Relaxed crystal structures

NaTmS2 (R-3m), relaxed in r2SCAN+rVV10:
{"group": "R-3m", "cell": {"a": 3.896, "c": 19.63}, "sites": [["Na", "3a", 0, 0, 0], ["Tm", "3b", 0, 0, 0.5], ["S", "6c", 0, 0, 0.2426]]}

ErCuS2 (Pnma), relaxed in r2SCAN+rVV10:
{"group": "Pnma", "cell": {"a": 13.213, "b": 3.894, "c": 6.195}, "sites": [["Er", "4c", 0.1341, 0.25, -0.0008], ["Cu", "4c", 0.456, 0.25, 0.1223], ["S", "4c", 0.2953, 0.25, 0.2581], ["S", "4c", 0.4596, 0.25, 0.7447]]}
